Relaxed crystal structures

Zn2V3O8 (P63mc), relaxed in HSE06:
{"group": "P6_3mc", "cell": {"a": 5.801, "c": 9.431}, "sites": [["Zn", "2b", "1/3", "2/3", 0], ["Zn", "2b", "1/3", "2/3", 0.3995], ["V", "6c", 0.1616, 0.8384, 0.6806], ["O", "2a", 0, 0, 0.0716], ["O", "2b", "1/3", "2/3", 0.7899], ["O", "6c", 0.1624, 0.8376, 0.2757], ["O", "6c", 0.4824, 0.5176, 0.5628]]}

Al2V2BO8 (P21), relaxed in HSE06:
{"group": "P2_1", "cell": {"a": 7.297, "b": 4.352, "c": 7.352, "beta": 99.44}, "sites": [["V", "2a", 0.1738, 0.0378, 0.0568], ["Al", "2a", 0.604, 0.0279, 0.1835], ["Al", "2a", 0.3222, 0.019, 0.4573], ["V", "2a", 0.0505, 0, 0.6795], ["B", "2a", 0.3693, 0.5983, 0.2328], ["O", "2a", 0.3774, 0.2666, 0.2388], ["O", "2a", 0.7341, 0.2841, 0.3518], ["O", "2a", 0.1089, 0.2356, 0.4676], ["O", "2a", 0.4893, 0.2587, 0.6237], ["O", "2a", 0.8043, 0.2401, 0.7266], ["O", "2a", 0.2078, 0.2651, 0.8382], ["O", "2a", 0.5953, 0.2363, 0.9465], ["O", "2a", 0.9857, 0.2809, 0.1107]]}

AlV2B2O8 (P21/c), relaxed in HSE06:
{"group": "P2_1/c", "cell": {"a": 5.583, "b": 4.376, "c": 9.502, "beta": 90.41}, "sites": [["Al", "2a", 0, 0, 0], ["V", "4e", 0.2631, 0.0064, 0.2739], ["B", "4e", 0.2428, 0.5671, 0.0896], ["O", "4e", 0.0231, 0.743, 0.1593], ["O", "4e", 0.2238, 0.2459, 0.0982], ["O", "4e", 0.2353, 0.7034, 0.9501], ["O", "4e", 0.4391, 0.6936, 0.176]]}

Al3V3Si2B2O16 (P1), relaxed in HSE06:
{"group": "P1", "cell": {"a": 7.081, "b": 4.347, "c": 7.306, "alpha": 89.65, "beta": 98.47, "gamma": 89.67}, "sites": [["V", "1a", 0.174, 0.03, 0.057], ["V", "1a", 0.8405, 0.5154, 0.9419], ["V", "1a", 0.6179, 0.0095, 0.1903], ["Al", "1a", 0.392, 0.5114, 0.8147], ["Al", "1a", 0.322, 0.0143, 0.4627], ["Al", "1a", 0.6885, 0.5171, 0.5445], ["Si", "1a", 0.0498, -0.0122, 0.6728], ["Si", "1a", 0.961, 0.4969, 0.3307], ["B", "1a", 0.3638, 0.5797, 0.2417], ["B", "1a", 0.6426, 0.0853, 0.76], ["O", "1a", 0.3713, 0.2521, 0.2505], ["O", "1a", 0.633, 0.7531, 0.7579], ["O", "1a", 0.7519, 0.2967, 0.3535], ["O", "1a", 0.2616, 0.7846, 0.6539], ["O", "1a", 0.1006, 0.2257, 0.4855], ["O", "1a", 0.9099, 0.7278, 0.5196], ["O", "1a", 0.4978, 0.2482, 0.6203], ["O", "1a", 0.507, 0.7391, 0.3845], ["O", "1a", 0.826, 0.2177, 0.7126], ["O", "1a", 0.1829, 0.7207, 0.286], ["O", "1a", 0.2024, 0.24, 0.8381], ["O", "1a", 0.8211, 0.7464, 0.1692], ["O", "1a", 0.6069, 0.2343, 0.9336], ["O", "1a", 0.3973, 0.7088, 0.0575], ["O", "1a", 0.9902, 0.2896, 0.1326], ["O", "1a", 0.0132, 0.7958, 0.8694]]}

Al3V2O8 (P21), relaxed in HSE06:
{"group": "P2_1", "cell": {"a": 11.333, "b": 4.777, "c": 5.2, "beta": 122.55}, "sites": [["V", "2a", 0.0033, 0, 0.7763], ["V", "2a", 0.2284, 0.0036, 0.6835], ["Al", "2a", 0.7562, -0.0076, 0.8017], ["Al", "2a", 0.3921, 0.4985, 0.8053], ["Al", "2a", 0.6076, 0.4888, 0.6945], ["O", "2a", 0.0707, 0.3368, 0.0092], ["O", "2a", 0.2066, 0.834, 0.0017], ["O", "2a", 0.3206, 0.3031, 0.0051], ["O", "2a", 0.431, 0.8395, 0.0054], ["O", "2a", 0.9323, 0.6563, 0.4936], ["O", "2a", 0.7937, 0.1487, 0.5068], ["O", "2a", 0.6793, 0.6857, 0.4968], ["O", "2a", 0.57, 0.1452, 0.4987]]}

Al6TaV3O16 (P-1), relaxed in HSE06:
{"group": "P-1", "cell": {"a": 11.441, "b": 4.819, "c": 5.266, "alpha": 90.72, "beta": 123.29, "gamma": 89.41}, "sites": [["Ta", "1a", 0, 0, 0], ["V", "1g", 0, 0.5, 0.5], ["V", "2i", 0.2393, -0.0022, 0.9346], ["Al", "2i", 0.2453, 0.4927, 0.453], ["Al", "2i", 0.3916, 0.4947, 0.056], ["Al", "2i", 0.3948, -0.002, 0.5579], ["O", "2i", 0.0701, 0.3312, 0.2624], ["O", "2i", 0.1961, 0.8344, 0.244], ["O", "2i", 0.3199, 0.3079, 0.2542], ["O", "2i", 0.4297, 0.841, 0.2583], ["O", "2i", 0.0583, 0.1675, 0.7511], ["O", "2i", 0.2076, 0.6402, 0.7422], ["O", "2i", 0.3254, 0.1976, 0.7449], ["O", "2i", 0.4301, 0.6578, 0.7494]]}

Al5Ta2V3O14N2 (P1), relaxed in HSE06:
{"group": "P1", "cell": {"a": 11.526, "b": 4.891, "c": 5.353, "alpha": 90.27, "beta": 123.56, "gamma": 89.85}, "sites": [["Ta", "1a", 0, 0, 0.01], ["Ta", "1a", -0.0004, 0.4878, 0.467], ["V", "1a", 0.2404, -0.0033, 0.9283], ["V", "1a", 0.7562, -0.0132, 0.0399], ["Al", "1a", 0.2492, 0.491, 0.4348], ["V", "1a", 0.7589, 0.5032, 0.5438], ["Al", "1a", 0.3897, 0.4911, 0.0417], ["Al", "1a", 0.6011, 0.4961, 0.9251], ["Al", "1a", 0.3907, -0.0042, 0.5442], ["Al", "1a", 0.6026, -0.0048, 0.4266], ["N", "1a", 0.0704, 0.3273, 0.247], ["O", "1a", 0.9406, 0.66, 0.7342], ["O", "1a", 0.2021, 0.8351, 0.2416], ["O", "1a", 0.7979, 0.1363, 0.7339], ["O", "1a", 0.3219, 0.3057, 0.2413], ["O", "1a", 0.6699, 0.6912, 0.7374], ["O", "1a", 0.4282, 0.8353, 0.2427], ["O", "1a", 0.5652, 0.1584, 0.7238], ["O", "1a", 0.0616, 0.159, 0.747], ["N", "1a", 0.9389, 0.8253, 0.242], ["O", "1a", 0.2037, 0.6344, 0.7351], ["O", "1a", 0.7986, 0.3505, 0.2362], ["O", "1a", 0.3243, 0.1972, 0.7327], ["O", "1a", 0.6703, 0.7948, 0.2385], ["O", "1a", 0.4256, 0.6552, 0.7361], ["O", "1a", 0.5665, 0.3328, 0.2264]]}

Al5GeV3SiO16 (P1), relaxed in HSE06:
{"group": "P1", "cell": {"a": 11.362, "b": 4.748, "c": 5.179, "alpha": 90.4, "beta": 122.57, "gamma": 89.76}, "sites": [["V", "1a", 0, 0, 0.752], ["V", "1a", 0.0024, 0.4888, 0.2534], ["Si", "1a", 0.2375, 0.9887, 0.6994], ["Ge", "1a", 0.7606, 0.501, 0.3105], ["V", "1a", 0.7655, 0.985, 0.8176], ["Al", "1a", 0.2335, 0.4948, 0.1779], ["Al", "1a", 0.3833, 0.4899, 0.7959], ["Al", "1a", 0.5986, 0.9982, 0.1917], ["Al", "1a", 0.6006, 0.4831, 0.6922], ["Al", "1a", 0.3842, 0.9858, 0.3068], ["O", "1a", 0.0687, 0.3329, 0.0127], ["O", "1a", 0.9365, 0.8204, 0.9932], ["O", "1a", 0.2055, 0.8359, 0.9844], ["O", "1a", 0.7875, 0.3495, 0.0027], ["O", "1a", 0.313, 0.2879, -0.0038], ["O", "1a", 0.669, 0.7871, 1.0031], ["O", "1a", 0.4188, 0.8401, 0.9874], ["O", "1a", 0.5601, 0.3327, -0.012], ["O", "1a", 0.9298, 0.6531, 0.4899], ["O", "1a", 0.0791, 0.1387, 0.5197], ["O", "1a", 0.7887, 0.156, 0.4844], ["O", "1a", 0.2066, 0.668, 0.505], ["O", "1a", 0.6713, 0.6774, 0.4866], ["O", "1a", 0.3114, 0.171, 0.5154], ["O", "1a", 0.56, 0.1402, 0.4888], ["O", "1a", 0.4215, 0.6335, 0.4892]]}

Al4TaV3B2O16 (P2/m), relaxed in HSE06:
{"group": "P2/m", "cell": {"a": 9.534, "b": 5.77, "c": 4.364, "beta": 90.02}, "sites": [["V", "1a", 0, 0, 0], ["V", "1f", 0, 0.5, 0.5], ["V", "1g", 0.5, 0, 0.5], ["Ta", "1h", 0.5, 0.5, 0.5], ["Al", "4o", 0.2599, 0.2677, 0.0128], ["B", "2m", 0.1763, 0, 0.5833], ["O", "2m", 0.1748, 0, 0.2503], ["O", "2n", 0.1544, 0.5, 0.2042], ["O", "4o", 0.4109, 0.2501, 0.2668], ["O", "2m", 0.3129, 0, 0.7496], ["O", "2n", 0.3371, 0.5, 0.7842], ["O", "4o", 0.1056, 0.2084, 0.7197]]}

Al6TaV3O16 (P-1), relaxed in HSE06:
{"group": "P-1", "cell": {"a": 6.146, "b": 5.995, "c": 7.994, "alpha": 78.55, "beta": 92.32, "gamma": 75.83}, "sites": [["Ta", "1a", 0, 0, 0], ["V", "1c", 0, 0.5, 0], ["Al", "2i", 0.3627, 0.0827, 0.2933], ["Al", "2i", 0.3585, 0.5858, 0.2901], ["V", "2i", 0.8404, 0.2056, 0.3666], ["Al", "2i", 0.8381, 0.6929, 0.3705], ["O", "2i", 0.2008, 0.1673, 0.0944], ["O", "2i", 0.2077, 0.6829, 0.0857], ["O", "2i", 0.8751, 0.9592, 0.2222], ["O", "2i", 0.879, 0.4843, 0.2237], ["O", "2i", 0.5118, 0.2924, 0.31], ["O", "2i", 0.5171, 0.7862, 0.3209], ["O", "2i", 0.1748, 0.1009, 0.4597], ["O", "2i", 0.1667, 0.5829, 0.453]]}

Al6TaV3O16 (P1), relaxed in HSE06:
{"group": "P1", "cell": {"a": 6.214, "b": 5.974, "c": 7.957, "alpha": 78.79, "beta": 92.89, "gamma": 76.12}, "sites": [["Ta", "1a", 0.0021, 0.0015, -0.0028], ["Al", "1a", 0, 0.5003, -0.0035], ["Al", "1a", 0.3511, 0.091, 0.2909], ["Al", "1a", 0.6379, 0.916, 0.7099], ["Al", "1a", 0.351, 0.5847, 0.288], ["Al", "1a", 0.6414, 0.4139, 0.7119], ["V", "1a", 0.837, 0.2073, 0.3662], ["V", "1a", 0.1592, 0.7928, 0.635], ["V", "1a", 0.834, 0.6916, 0.3661], ["Al", "1a", 0.1651, 0.3056, 0.6341], ["O", "1a", 0.1907, 0.1861, 0.0889], ["O", "1a", 0.8079, 0.8208, 0.9076], ["O", "1a", 0.1919, 0.675, 0.0849], ["O", "1a", 0.8032, 0.3243, 0.9126], ["O", "1a", 0.8768, 0.9754, 0.2176], ["O", "1a", 0.1323, 0.0381, 0.7811], ["O", "1a", 0.8733, 0.4806, 0.2095], ["O", "1a", 0.1191, 0.5179, 0.7817], ["O", "1a", 0.5076, 0.2938, 0.3094], ["O", "1a", 0.4887, 0.7076, 0.6882], ["O", "1a", 0.4981, 0.7958, 0.3096], ["O", "1a", 0.4831, 0.2112, 0.6873], ["O", "1a", 0.1729, 0.1017, 0.4609], ["O", "1a", 0.8255, 0.9084, 0.5464], ["O", "1a", 0.1724, 0.5751, 0.4577], ["O", "1a", 0.8349, 0.4032, 0.5525]]}
